Relaxed point defects in Sb2Te2Se (R-3m)

Each is one defect in a periodic cell, named by the atoms that it adds and removes. Nearby atoms may have rearranged, and its site needn't be the most stable one. Unless it was free, the lattice is the bulk crystal's, which may come from another functional.

One Se vacancy (Sb20Se9Te20, charge +2), loosely relaxed in r2SCAN+rVV10:
49
Lattice="-10.4531 3.621 0 -2.0906 6.0351 -11.0321 -2.0906 -8.4491 -11.0321" pbc="T T T"
Sb -6.221 -1.231 -20.264
Te -8.217 -0.048 -18.63
Te -12.502 0 -18.489
Te -4.172 0.035 -18.491
Te -10.457 -3.626 -14.616
Te -6.286 -3.635 -14.567
Te -8.357 0.014 -14.586
Te -4.174 -0.044 -14.576
Te -10.436 3.583 -14.58
Te -12.553 -0.157 -14.492
Te -6.154 3.697 -14.493
Sb -4.137 4.846 -12.85
Sb -6.273 -6.013 -12.787
Sb -12.548 -2.476 -12.841
Sb -8.374 -2.416 -12.841
Sb -4.206 -2.418 -12.788
Sb -10.427 1.192 -12.79
Sb -6.245 1.176 -12.822
Sb -12.541 4.799 -12.843
Sb -8.391 4.823 -12.752
Se -8.358 -4.821 -11.048
Se -4.204 -4.826 -11.032
Se -10.467 -1.205 -11.029
Se -6.272 -1.194 -11.044
Se -2.09 -1.209 -11.032
Se -8.363 2.399 -11.02
Se -4.167 2.412 -11.038
Se -10.43 6.029 -11.037
Se -6.274 6.025 -11.02
Sb -6.246 -3.617 -9.317
Sb -4.209 0.014 -9.273
Sb -10.43 3.623 -9.278
Sb -8.361 7.218 -9.28
Sb -10.497 -3.639 -9.212
Sb -2.092 -3.595 -9.224
Sb -8.389 0.026 -9.247
Sb -6.257 3.62 -9.225
Sb -2.093 3.675 -9.231
Te -8.48 -2.494 -7.575
Te -2.081 1.362 -7.582
Te -4.198 -2.379 -7.49
Te -10.459 1.249 -7.494
Te -6.277 1.193 -7.482
Te -8.349 4.84 -7.507
Te -4.175 4.832 -7.461
Te -10.461 1.164 -3.581
Te -2.131 1.203 -3.584
Te -6.417 1.253 -3.445
Sb -8.415 2.437 -1.811

One Se vacancy (Sb20Se9Te20, charge -2), relaxed in r2SCAN+rVV10:
49
Lattice="-10.4531 3.621 0 -2.0906 6.0351 -11.0321 -2.0906 -8.4491 -11.0321" pbc="T T T"
Sb -12.997 2.008 -20.367
Sb -6.315 -1.162 -20.172
Te -8.36 0.002 -18.537
Te -4.133 -0.004 -18.523
Te -12.452 -0.005 -18.437
Te -10.479 -3.695 -14.617
Te -6.271 -3.636 -14.563
Te -4.193 0.009 -14.552
Te -12.53 0.051 -14.578
Te -6.335 3.569 -14.589
Te -8.386 -0.042 -14.547
Te -10.465 3.655 -14.527
Sb -4.159 -2.462 -12.859
Sb -12.653 -2.857 -12.826
Sb -8.4 -2.383 -12.774
Sb -10.503 1.115 -12.822
Sb -6.254 1.308 -12.833
Sb -8.321 4.738 -12.84
Sb -12.548 4.821 -12.813
Sb -6.321 -5.968 -12.735
Se -8.392 -4.876 -11.073
Se -4.172 -4.866 -11.074
Se -10.457 -1.226 -11.084
Se -6.336 -1.263 -11.033
Se -12.542 2.413 -11.035
Se -4.178 2.432 -10.981
Se -8.3 2.471 -11.03
Se -10.462 6.066 -10.998
Se -6.237 6.085 -10.997
Sb -2.084 -3.612 -9.255
Sb -4.136 0.087 -9.25
Sb -6.235 3.588 -9.294
Sb -8.316 7.179 -9.327
Sb -6.314 -3.534 -9.22
Sb -8.381 -0.106 -9.236
Sb -10.47 3.662 -9.216
Sb -1.99 4.04 -9.246
Te -8.299 -2.363 -7.474
Te -4.169 -2.448 -7.538
Te -10.441 1.2 -7.515
Te -6.246 1.25 -7.523
Te -2.103 1.155 -7.503
Te -8.363 4.845 -7.504
Te -4.152 4.895 -7.452
Te -2.186 1.212 -3.641
Te -10.496 1.214 -3.548
Te -6.271 1.197 -3.535
Sb -8.311 2.36 -1.896
Sb -1.654 -0.801 -1.709

One Se vacancy (Sb20Se9Te20, charge -1, atomic moments summing to 0.5 μB), relaxed in r2SCAN+rVV10:
49
Lattice="-10.4531 3.621 0 -2.0906 6.0351 -11.0321 -2.0906 -8.4491 -11.0321" pbc="T T T"
Sb -6.233 -1.196 -20.179
Te -8.316 -0.021 -18.552
Te -12.456 -0.003 -18.473
Te -4.141 0.041 -18.474
Te -10.492 -3.675 -14.6
Te -6.296 -3.644 -14.551
Te -4.207 -0.023 -14.559
Te -6.346 3.562 -14.634
Te -8.403 -0.053 -14.55
Te -12.556 0.004 -14.546
Te -10.477 3.618 -14.537
Sb -6.263 1.289 -12.892
Sb -8.299 4.753 -12.872
Sb -6.324 -6.008 -12.754
Sb -12.641 -2.767 -12.804
Sb -4.18 -2.473 -12.827
Sb -8.415 -2.407 -12.774
Sb -10.503 1.137 -12.833
Sb -12.561 4.806 -12.808
Sb -3.745 5.185 -12.703
Se -4.174 -4.856 -11.046
Se -8.387 -4.844 -11.031
Se -10.467 -1.241 -11.043
Se -6.33 -1.238 -11.014
Se -2.098 -1.206 -11.036
Se -8.318 2.444 -11.014
Se -4.168 2.451 -11.009
Se -10.467 6.046 -11.002
Se -6.22 6.06 -11.015
Sb -10.69 -3.801 -9.274
Sb -6.296 -3.557 -9.268
Sb -4.192 0.067 -9.305
Sb -10.401 3.645 -9.293
Sb -6.226 3.614 -9.284
Sb -8.312 7.201 -9.317
Sb -2.089 -3.6 -9.242
Sb -8.39 -0.051 -9.239
Sb -2.02 3.756 -9.203
Te -2.092 1.291 -7.575
Te -8.37 -2.418 -7.525
Te -4.167 -2.376 -7.53
Te -10.462 1.246 -7.505
Te -6.257 1.23 -7.521
Te -8.343 4.841 -7.521
Te -4.161 4.855 -7.436
Te -2.183 1.203 -3.601
Te -10.493 1.207 -3.549
Te -6.299 1.202 -3.51
Sb -8.392 2.394 -1.871

One Se vacancy (Sb20Se9Te20, charge -3, atomic moments summing to 0.5 μB), relaxed in r2SCAN+rVV10:
49
Lattice="-10.4531 3.621 0 -2.0906 6.0351 -11.0321 -2.0906 -8.4491 -11.0321" pbc="T T T"
Sb -13.163 1.963 -20.459
Sb -6.219 -1.171 -20.265
Te -12.492 0.003 -18.475
Te -8.376 0.004 -18.548
Te -4.164 0.011 -18.492
Te -10.492 -3.695 -14.57
Te -6.282 -3.636 -14.572
Te -8.388 -0.049 -14.559
Te -4.185 0.015 -14.563
Te -12.531 0.065 -14.575
Te -6.305 3.58 -14.575
Te -10.445 3.673 -14.544
Sb -4.156 -2.451 -12.864
Sb -8.295 4.761 -12.864
Sb -6.345 -5.986 -12.753
Sb -8.405 -2.395 -12.788
Sb -10.486 1.123 -12.826
Sb -6.251 1.309 -12.827
Sb -12.527 4.818 -12.822
Sb -12.665 -2.81 -12.735
Se -8.405 -4.88 -11.088
Se -4.177 -4.833 -11.07
Se -10.45 -1.189 -11.087
Se -6.332 -1.251 -11.031
Se -2.09 -1.209 -11.035
Se -4.182 2.399 -10.983
Se -8.302 2.457 -11.04
Se -10.455 6.035 -11
Se -6.221 6.086 -10.983
Sb -6.225 3.602 -9.279
Sb -1.972 3.998 -9.335
Sb -8.288 7.197 -9.31
Sb -6.34 -3.56 -9.2
Sb -2.103 -3.614 -9.243
Sb -8.381 -0.107 -9.244
Sb -4.15 0.078 -9.24
Sb -10.477 3.653 -9.206
Te -4.188 -2.467 -7.525
Te -8.332 -2.374 -7.496
Te -2.103 1.137 -7.492
Te -10.445 1.189 -7.508
Te -6.244 1.255 -7.508
Te -8.352 4.845 -7.499
Te -4.141 4.901 -7.499
Te -10.463 1.201 -3.569
Te -2.137 1.204 -3.602
Te -6.264 1.206 -3.512
Sb -8.404 2.38 -1.801
Sb -1.517 -0.777 -1.636

One Te vacancy (Sb20Se10Te19, charge +2), loosely relaxed in r2SCAN+rVV10:
49
Lattice="-10.4531 3.621 0 -2.0906 6.0351 -11.0321 -2.0906 -8.4491 -11.0321" pbc="T T T"
Se -14.619 1.198 -22.034
Sb -6.277 -1.206 -20.265
Te -12.527 0.002 -18.478
Te -8.375 0.017 -18.542
Te -4.166 0.015 -18.52
Te -10.474 -3.649 -14.594
Te -6.284 -3.636 -14.57
Te -12.587 -0.041 -14.572
Te -8.352 -0.01 -14.627
Te -4.168 -0.041 -14.561
Te -10.446 3.613 -14.615
Te -6.26 3.633 -14.626
Sb -8.319 -2.385 -12.918
Sb -6.307 1.173 -12.86
Sb -10.463 1.252 -12.858
Sb -12.503 4.768 -12.859
Sb -4.203 4.834 -12.871
Sb -6.25 -6.06 -12.817
Sb -12.571 -2.433 -12.829
Sb -4.166 -2.43 -12.79
Sb -8.346 4.829 -12.834
Se -4.188 -4.89 -11.096
Se -6.328 -1.176 -11.107
Se -12.5 2.428 -11.113
Se -8.368 2.405 -11.048
Se -10.436 6.037 -11.011
Se -6.279 6.024 -11.033
Se -8.211 -4.739 -10.914
Se -10.634 -1.112 -10.911
Se -4.17 2.231 -10.89
Sb -6.373 -3.683 -9.3
Sb -1.976 -3.664 -9.294
Sb -4.159 0.143 -9.28
Sb -10.443 3.632 -9.255
Sb -10.486 -3.64 -9.158
Sb -8.301 0.032 -9.227
Sb -6.295 3.669 -9.204
Sb -2.062 3.676 -9.199
Sb -8.387 7.194 -9.219
Te -8.332 -2.412 -7.502
Te -10.435 1.193 -7.516
Te -6.237 1.241 -7.493
Te -2.091 1.23 -7.494
Te -8.374 4.833 -7.467
Te -4.188 4.845 -7.471
Te -10.444 1.228 -3.552
Te -6.301 1.192 -3.544
Te -2.108 1.154 -3.545
Sb -8.392 2.396 -1.842

One Te vacancy (Sb20Se10Te19, charge -2), loosely relaxed in r2SCAN+rVV10:
49
Lattice="-10.4531 3.621 0 -2.0906 6.0351 -11.0321 -2.0906 -8.4491 -11.0321" pbc="T T T"
Sb -6.271 -1.125 -20.275
Te -12.559 0.039 -18.559
Te -8.296 0.12 -18.523
Te -4.206 0.086 -18.523
Te -6.288 -3.655 -14.606
Te -10.438 -3.65 -14.588
Te -12.515 -0.024 -14.601
Te -8.416 -0.024 -14.593
Te -4.189 -0.014 -14.604
Te -10.481 3.603 -14.584
Te -6.295 3.623 -14.636
Sb -4.214 -2.457 -12.913
Sb -6.283 1.241 -12.855
Sb -8.358 4.846 -12.866
Sb -6.225 -6.031 -12.81
Sb -12.547 -2.401 -12.808
Sb -8.398 -2.366 -12.771
Sb -10.476 1.222 -12.801
Sb -4.167 4.786 -12.78
Sb -12.58 4.852 -12.826
Se -8.408 -4.814 -11.057
Se -4.168 -4.832 -11.085
Se -10.422 -1.203 -11.095
Se -6.253 -1.205 -11.1
Se -2.108 -1.227 -11.071
Se -8.336 2.417 -11.076
Se -4.198 2.396 -11.098
Se -6.288 6.027 -11.023
Se -2.1 6 -11.041
Se -10.455 6.054 -11.015
Sb -10.472 -3.564 -9.266
Sb -8.309 0.057 -9.258
Sb -8.342 7.319 -9.258
Sb -6.244 3.573 -9.222
Sb -2.137 3.566 -9.239
Sb -10.482 3.688 -9.243
Sb -6.197 -3.382 -9.148
Sb -2.13 -3.369 -9.123
Sb -4.14 -0.99 -8.881
Te -8.363 -2.36 -7.512
Te -6.226 1.143 -7.527
Te -2.122 1.121 -7.512
Te -10.402 1.261 -7.507
Te -4.183 4.843 -7.499
Te -8.354 4.865 -7.524
Te -6.264 1.195 -3.56
Te -10.489 1.184 -3.536
Te -2.085 1.215 -3.537
Sb -8.292 2.467 -1.761

One Te vacancy (Sb20Se10Te19, charge +1, atomic moments summing to 0.5 μB), loosely relaxed in r2SCAN+rVV10:
49
Lattice="-10.4531 3.621 0 -2.0906 6.0351 -11.0321 -2.0906 -8.4491 -11.0321" pbc="T T T"
Se -14.618 1.196 -22.049
Sb -6.269 -1.208 -20.268
Te -8.341 0.045 -18.551
Te -12.527 0.019 -18.51
Te -4.172 0.034 -18.541
Te -10.451 -3.653 -14.568
Te -6.322 -3.63 -14.561
Te -12.584 -0.032 -14.597
Te -8.381 -0.022 -14.601
Te -4.189 -0.038 -14.571
Te -10.449 3.609 -14.613
Te -6.256 3.624 -14.628
Sb -10.477 1.234 -12.855
Sb -6.303 1.185 -12.856
Sb -6.257 -6.059 -12.819
Sb -12.572 -2.436 -12.837
Sb -8.358 -2.385 -12.84
Sb -4.184 -2.426 -12.818
Sb -12.503 4.791 -12.848
Sb -8.346 4.818 -12.837
Sb -4.182 4.801 -12.839
Se -4.177 -4.881 -11.085
Se -6.303 -1.178 -11.095
Se -12.529 2.425 -11.099
Se -8.373 2.414 -11.048
Se -10.443 6.028 -11.019
Se -6.275 6.018 -11.034
Se -8.207 -4.753 -10.939
Se -10.638 -1.113 -10.938
Se -4.174 2.246 -10.925
Sb -6.236 -3.609 -9.265
Sb -2.102 -3.616 -9.269
Sb -4.171 0.028 -9.278
Sb -10.454 3.626 -9.255
Sb -10.451 -3.609 -9.195
Sb -8.345 0.027 -9.225
Sb -6.287 3.64 -9.218
Sb -2.077 3.643 -9.211
Sb -8.363 7.238 -9.232
Te -8.293 -2.403 -7.513
Te -10.471 1.199 -7.516
Te -6.243 1.202 -7.515
Te -2.109 1.198 -7.504
Te -8.372 4.843 -7.49
Te -4.185 4.84 -7.48
Te -2.102 1.144 -3.544
Te -10.417 1.225 -3.527
Te -6.294 1.2 -3.536
Sb -8.337 2.419 -1.77

One Te vacancy (Sb20Se10Te19, charge -1, atomic moments summing to 0.5 μB), loosely relaxed in r2SCAN+rVV10:
49
Lattice="-10.4531 3.621 0 -2.0906 6.0351 -11.0321 -2.0906 -8.4491 -11.0321" pbc="T T T"
Sb -6.271 -1.154 -20.268
Te -12.55 0.02 -18.553
Te -4.192 0.086 -18.552
Te -8.333 0.088 -18.539
Te -10.438 -3.649 -14.555
Te -6.303 -3.638 -14.582
Te -12.539 -0.023 -14.602
Te -8.41 -0.031 -14.563
Te -4.197 -0.031 -14.597
Te -10.475 3.596 -14.592
Te -6.275 3.609 -14.622
Sb -4.21 -2.446 -12.875
Sb -8.347 4.824 -12.851
Sb -6.239 -6.037 -12.827
Sb -12.567 -2.413 -12.82
Sb -8.417 -2.395 -12.76
Sb -10.466 1.2 -12.833
Sb -6.268 1.217 -12.834
Sb -12.55 4.84 -12.833
Sb -4.163 4.777 -12.787
Se -4.175 -4.843 -11.069
Se -6.253 -1.195 -11.066
Se -2.104 -1.2 -11.059
Se -8.35 2.414 -11.06
Se -4.185 2.377 -11.056
Se -8.34 -4.811 -11.01
Se -10.491 -1.184 -11.027
Se -10.458 6.038 -11.027
Se -6.285 6.01 -11.026
Se -2.09 6.011 -11.028
Sb -10.458 -3.579 -9.252
Sb -8.34 0.016 -9.256
Sb -10.456 3.642 -9.252
Sb -2.121 3.601 -9.251
Sb -8.354 7.279 -9.251
Sb -6.167 -3.468 -9.152
Sb -2.185 -3.433 -9.173
Sb -6.245 3.589 -9.248
Sb -4.144 -0.393 -9.125
Te -8.328 -2.389 -7.518
Te -6.205 1.136 -7.53
Te -2.13 1.137 -7.517
Te -10.447 1.223 -7.525
Te -8.354 4.838 -7.51
Te -4.179 4.848 -7.501
Te -10.465 1.189 -3.53
Te -6.268 1.191 -3.547
Te -2.088 1.192 -3.543
Sb -8.292 2.442 -1.736

One Te vacancy (Sb20Se10Te19, charge -3, atomic moments summing to 0.5 μB), relaxed in r2SCAN+rVV10:
49
Lattice="-10.4531 3.621 0 -2.0906 6.0351 -11.0321 -2.0906 -8.4491 -11.0321" pbc="T T T"
Sb -6.257 -1.178 -20.363
Te -12.513 0.078 -18.604
Te -8.306 0.077 -18.583
Te -4.185 0.062 -18.572
Te -10.475 -3.605 -14.65
Te -6.269 -3.583 -14.602
Te -8.365 0.023 -14.611
Te -4.176 0.013 -14.597
Te -12.553 0.051 -14.605
Te -10.462 3.64 -14.607
Te -6.273 3.623 -14.649
Sb -6.236 -6.008 -12.881
Sb -12.525 -2.383 -12.872
Sb -8.357 4.85 -12.898
Sb -4.202 -2.359 -12.823
Sb -8.343 -2.306 -12.788
Sb -6.301 1.218 -12.83
Sb -10.521 1.26 -12.781
Sb -4.164 4.784 -12.842
Sb -12.569 4.854 -12.806
Se -12.544 -4.789 -11.1
Se -8.418 -4.805 -11.121
Se -4.19 -4.809 -11.062
Se -10.445 -1.179 -11.13
Se -6.3 -1.14 -11.123
Se -12.544 2.468 -11.098
Se -8.342 2.457 -11.085
Se -4.163 2.457 -11.134
Se -10.429 6.061 -11.073
Se -6.255 6.076 -11.083
Sb -10.433 -3.554 -9.332
Sb -8.329 7.312 -9.323
Sb -6.17 -3.468 -9.177
Sb -8.316 0.111 -9.234
Sb -6.262 3.572 -9.233
Sb -2.103 3.559 -9.241
Sb -10.536 3.723 -9.225
Sb -2.201 -3.46 -9.149
Te -6.285 1.236 -7.576
Te -2.085 1.252 -7.565
Te -8.31 4.91 -7.564
Te -8.366 -2.335 -7.524
Sb -4.194 -2.175 -7.502
Te -10.476 1.287 -7.507
Te -4.154 4.832 -7.529
Te -10.471 1.195 -3.59
Te -6.271 1.223 -3.609
Te -2.102 1.262 -3.604
Sb -8.328 2.488 -1.842

One Sb vacancy (Sb19Se10Te20, charge -3), loosely relaxed in r2SCAN+rVV10:
49
Lattice="-10.4531 3.621 0 -2.0906 6.0351 -11.0321 -2.0906 -8.4491 -11.0321" pbc="T T T"
Se -4.195 -2.416 -22.044
Sb -6.268 -1.123 -20.322
Te -12.542 0.027 -18.503
Te -4.178 0.024 -18.515
Te -8.346 0.05 -18.532
Te -6.268 -3.646 -14.567
Te -12.508 -0.024 -14.56
Te -8.317 -0.032 -14.6
Te -10.486 3.583 -14.587
Te -6.289 3.632 -14.564
Te -10.473 -3.654 -14.548
Te -4.177 -0.07 -14.475
Sb -6.261 -5.936 -12.879
Sb -8.256 -2.47 -12.895
Sb -12.535 -2.321 -12.887
Sb -10.518 1.14 -12.889
Sb -6.195 1.138 -12.888
Sb -12.635 4.758 -12.866
Sb -8.393 4.809 -12.79
Sb -4.201 4.852 -12.802
Se -8.365 -4.817 -11.032
Se -4.197 -4.834 -10.996
Se -10.467 -1.205 -11.023
Se -6.275 -1.193 -10.992
Se -12.509 2.407 -10.995
Se -8.351 2.418 -10.996
Se -4.169 2.431 -11.047
Se -10.432 6.046 -11.007
Se -6.298 6.02 -11.009
Sb -6.242 -3.608 -9.301
Sb -2.064 -3.608 -9.276
Sb -8.297 -0.01 -9.316
Sb -4.176 -0.014 -9.271
Sb -10.497 3.558 -9.315
Sb -10.458 -3.606 -9.24
Sb -6.297 3.641 -9.23
Sb -2.115 3.647 -9.215
Sb -8.38 7.214 -9.232
Te -8.352 -2.396 -7.51
Te -4.18 -2.397 -7.511
Te -10.469 1.222 -7.492
Te -6.26 1.195 -7.496
Te -2.082 1.205 -7.499
Te -4.17 4.825 -7.473
Te -8.326 4.855 -7.459
Te -2.102 1.245 -3.558
Te -10.485 1.21 -3.52
Te -6.323 1.161 -3.513
Sb -8.381 2.404 -1.771

One interstitial Se atom (Sb20Se11Te20, charge -2), loosely relaxed in r2SCAN+rVV10:
51
Lattice="-10.4531 3.621 0 -2.0906 6.0351 -11.0321 -2.0906 -8.4491 -11.0321" pbc="T T T"
Sb -6.296 -1.225 -20.265
Te -8.359 0.003 -18.55
Te -12.486 0.032 -18.521
Te -4.161 0.02 -18.539
Se -8.363 2.374 -16.374
Te -10.444 -3.61 -14.574
Te -6.287 -3.635 -14.551
Te -12.571 -0.029 -14.583
Te -8.34 0.018 -14.649
Te -4.189 -0.007 -14.592
Te -10.488 3.618 -14.597
Te -6.29 3.634 -14.618
Sb -8.372 -2.343 -12.857
Sb -10.467 1.22 -12.862
Sb -6.256 1.233 -12.857
Sb -6.289 -6.051 -12.824
Sb -12.547 -2.445 -12.818
Sb -4.186 -2.413 -12.81
Sb -12.534 4.831 -12.842
Sb -8.374 4.819 -12.823
Sb -4.197 4.764 -12.849
Se -8.377 2.455 -11.078
Se -8.363 -4.909 -11.021
Se -12.484 -4.833 -11.026
Se -4.171 -4.831 -11.041
Se -10.453 -1.227 -11.045
Se -6.246 -1.184 -11.02
Se -12.525 2.382 -11.03
Se -4.174 2.441 -10.965
Se -10.482 6.032 -11.038
Se -6.256 6.017 -11.034
Sb -10.466 -3.613 -9.253
Sb -6.28 -3.61 -9.271
Sb -2.072 -3.574 -9.283
Sb -8.398 -0.008 -9.267
Sb -6.248 3.599 -9.26
Sb -2.095 3.635 -9.254
Sb -8.342 7.25 -9.279
Sb -4.162 0.004 -9.228
Sb -10.427 3.656 -9.222
Te -8.347 -2.351 -7.516
Te -4.173 -2.432 -7.518
Te -10.443 1.225 -7.498
Te -6.268 1.192 -7.493
Te -2.065 1.23 -7.469
Te -8.339 4.819 -7.479
Te -4.196 4.832 -7.468
Te -6.284 1.203 -3.559
Te -10.467 1.176 -3.549
Te -2.097 1.157 -3.534
Sb -8.345 2.433 -1.76

One interstitial Se atom (Sb20Se11Te20, charge -1, atomic moments summing to 0.6 μB), loosely relaxed in r2SCAN+rVV10:
51
Lattice="-10.4531 3.621 0 -2.0906 6.0351 -11.0321 -2.0906 -8.4491 -11.0321" pbc="T T T"
Sb -6.276 -1.22 -20.265
Te -8.353 -0.014 -18.561
Te -12.51 0.026 -18.528
Te -4.17 0.023 -18.533
Se -8.426 2.41 -16.389
Te -10.442 -3.625 -14.581
Te -6.277 -3.645 -14.567
Te -12.562 -0.018 -14.592
Te -8.342 0.01 -14.637
Te -4.182 -0.01 -14.579
Te -10.532 3.639 -14.564
Te -6.301 3.636 -14.6
Sb -8.357 -2.382 -12.86
Sb -10.474 1.218 -12.853
Sb -6.28 -6.055 -12.828
Sb -12.53 -2.427 -12.831
Sb -4.18 -2.425 -12.824
Sb -6.256 1.209 -12.846
Sb -12.555 4.835 -12.824
Sb -8.397 4.82 -12.814
Sb -4.182 4.79 -12.833
Se -10.43 -1.218 -11.066
Se -8.376 2.428 -11.06
Se -8.363 -4.875 -11.026
Se -12.485 -4.823 -11.028
Se -4.163 -4.834 -11.045
Se -6.272 -1.2 -11.032
Se -12.527 2.387 -11.037
Se -4.2 2.459 -10.981
Se -10.479 6.047 -11.029
Se -6.273 6.02 -11.049
Sb -10.465 -3.622 -9.25
Sb -6.249 -3.617 -9.274
Sb -2.055 -3.589 -9.291
Sb -8.369 0 -9.257
Sb -4.157 0.012 -9.256
Sb -8.342 7.244 -9.274
Sb -10.439 3.647 -9.219
Sb -6.257 3.606 -9.249
Sb -2.098 3.632 -9.241
Te -8.297 -2.387 -7.472
Te -4.131 -2.408 -7.55
Te -10.43 1.221 -7.494
Te -6.258 1.19 -7.496
Te -2.09 1.226 -7.475
Te -8.367 4.837 -7.482
Te -4.199 4.843 -7.466
Te -6.281 1.191 -3.553
Te -10.462 1.175 -3.543
Te -2.09 1.171 -3.53
Sb -8.35 2.414 -1.784

One interstitial Te atom (Sb20Se10Te21, charge -2), loosely relaxed in r2SCAN+rVV10:
51
Lattice="-10.4531 3.621 0 -2.0906 6.0351 -11.0321 -2.0906 -8.4491 -11.0321" pbc="T T T"
Sb -6.278 -1.248 -20.295
Te -8.334 -0.043 -18.597
Te -4.156 0.012 -18.566
Te -12.453 0.052 -18.518
Te -8.423 2.387 -16.426
Te -10.421 -3.611 -14.578
Te -6.284 -3.642 -14.555
Te -12.561 -0.023 -14.593
Te -8.333 -0.049 -14.58
Te -4.209 0.018 -14.578
Te -10.567 3.653 -14.528
Te -6.244 3.666 -14.548
Sb -6.279 -6.066 -12.849
Sb -12.532 -2.443 -12.845
Sb -8.363 -2.398 -12.805
Sb -4.184 -2.413 -12.826
Sb -10.483 1.216 -12.833
Sb -6.257 1.242 -12.822
Sb -8.388 4.83 -12.797
Sb -4.152 4.793 -12.809
Sb -12.586 4.866 -12.79
Se -4.164 -4.834 -11.057
Se -10.455 -1.227 -11.07
Se -8.392 2.486 -11.074
Se -8.348 -4.938 -11.026
Se -6.234 -1.191 -11.021
Se -12.528 2.389 -11.035
Se -10.498 6.034 -11.035
Se -6.261 6.007 -11.044
Se -4.186 2.475 -10.939
Sb -10.462 -3.62 -9.272
Sb -6.262 -3.62 -9.319
Sb -2.058 -3.581 -9.305
Sb -8.405 0.012 -9.295
Sb -8.348 7.23 -9.291
Sb -4.158 0.017 -9.231
Sb -6.259 3.603 -9.242
Sb -2.093 3.646 -9.224
Sb -10.438 3.658 -9.21
Te -4.15 -2.429 -7.547
Te -8.357 -2.333 -7.55
Te -10.44 1.21 -7.508
Te -6.276 1.178 -7.495
Te -2.076 1.24 -7.457
Te -8.359 4.814 -7.463
Te -4.207 4.841 -7.458
Te -6.28 1.202 -3.58
Te -10.47 1.18 -3.546
Te -2.086 1.15 -3.547
Sb -8.334 2.419 -1.781
Se -10.375 3.604 -0.021

One interstitial Te atom (Sb20Se10Te21, charge -1, atomic moments summing to 0.6 μB), loosely relaxed in r2SCAN+rVV10:
51
Lattice="-10.4531 3.621 0 -2.0906 6.0351 -11.0321 -2.0906 -8.4491 -11.0321" pbc="T T T"
Sb -6.264 -1.236 -20.292
Te -8.336 -0.057 -18.596
Te -4.166 0.014 -18.563
Te -12.487 0.04 -18.528
Te -8.462 2.427 -16.447
Te -6.272 -3.654 -14.57
Te -10.422 -3.629 -14.583
Te -8.331 -0.055 -14.57
Te -12.551 -0.016 -14.603
Te -4.2 0.013 -14.571
Te -10.596 3.67 -14.507
Te -6.255 3.67 -14.535
Sb -6.272 -6.068 -12.853
Sb -12.522 -2.427 -12.856
Sb -8.348 -2.427 -12.809
Sb -4.176 -2.424 -12.841
Sb -10.486 1.213 -12.828
Sb -6.257 1.215 -12.817
Sb -8.406 4.832 -12.787
Sb -4.143 4.815 -12.784
Sb -12.598 4.866 -12.774
Se -12.474 -4.834 -11.055
Se -4.162 -4.836 -11.058
Se -10.43 -1.218 -11.086
Se -8.389 2.454 -11.055
Se -6.282 6.012 -11.054
Se -8.346 -4.899 -11.034
Se -6.255 -1.208 -11.027
Se -12.526 2.39 -11.038
Se -10.498 6.045 -11.02
Se -4.209 2.485 -10.949
Sb -10.47 -3.637 -9.277
Sb -6.235 -3.628 -9.322
Sb -2.04 -3.592 -9.313
Sb -8.37 0.028 -9.289
Sb -4.151 0.022 -9.252
Sb -8.348 7.226 -9.283
Sb -10.447 3.65 -9.209
Sb -6.264 3.614 -9.23
Sb -2.096 3.639 -9.214
Te -4.108 -2.411 -7.576
Te -8.34 -2.364 -7.529
Te -10.431 1.214 -7.504
Te -6.263 1.182 -7.497
Te -2.096 1.234 -7.463
Te -8.383 4.84 -7.468
Te -4.207 4.856 -7.457
Te -6.279 1.182 -3.573
Te -10.468 1.175 -3.532
Te -2.078 1.166 -3.539
Sb -8.342 2.402 -1.799

One interstitial Sb atom (Sb21Se10Te20, charge +3), loosely relaxed in r2SCAN+rVV10:
51
Lattice="-10.4531 3.621 0 -2.0906 6.0351 -11.0321 -2.0906 -8.4491 -11.0321" pbc="T T T"
Sb -6.223 -1.218 -20.337
Te -12.548 0.031 -18.567
Te -8.307 -0.005 -18.609
Te -4.168 -0.017 -18.556
Sb -8.391 2.452 -16.205
Te -10.421 -3.657 -14.623
Te -6.289 -3.653 -14.615
Te -12.542 0.027 -14.639
Te -8.422 -0.028 -14.626
Te -4.194 0.011 -14.562
Te -6.244 3.624 -14.59
Te -10.536 3.688 -14.597
Sb -6.213 -6.065 -12.885
Sb -12.497 -2.354 -12.918
Sb -4.191 -2.436 -12.89
Sb -8.337 -2.638 -12.758
Sb -6.302 1.131 -12.815
Sb -10.511 1.227 -12.802
Sb -8.379 4.892 -12.798
Sb -4.032 4.969 -12.755
Sb -12.706 4.889 -12.709
Se -8.353 -4.803 -11.123
Se -4.145 -4.848 -11.082
Se -6.278 -1.204 -11.089
Se -10.488 -1.129 -11.084
Se -12.535 2.436 -11.083
Se -4.204 2.378 -11.084
Se -10.434 6.042 -11.061
Se -6.295 6.034 -11.079
Se -8.372 2.39 -11.042
Sb -2.047 -3.669 -9.265
Sb -10.462 -3.618 -9.266
Sb -6.199 -3.619 -9.336
Sb -4.17 0.015 -9.274
Sb -8.358 0.082 -9.305
Sb -10.47 3.598 -9.27
Sb -8.387 7.213 -9.256
Sb -2.086 3.602 -9.211
Sb -6.301 3.65 -9.218
Te -8.352 -2.437 -7.585
Te -4.176 -2.382 -7.523
Te -10.429 1.211 -7.51
Te -6.246 1.221 -7.548
Te -2.088 1.206 -7.509
Te -4.169 4.847 -7.527
Te -8.363 4.871 -7.506
Te -6.258 1.171 -3.588
Te -2.048 1.193 -3.582
Te -10.507 1.199 -3.545
Sb -8.354 2.362 -1.925
Se -0.015 0 -0.057
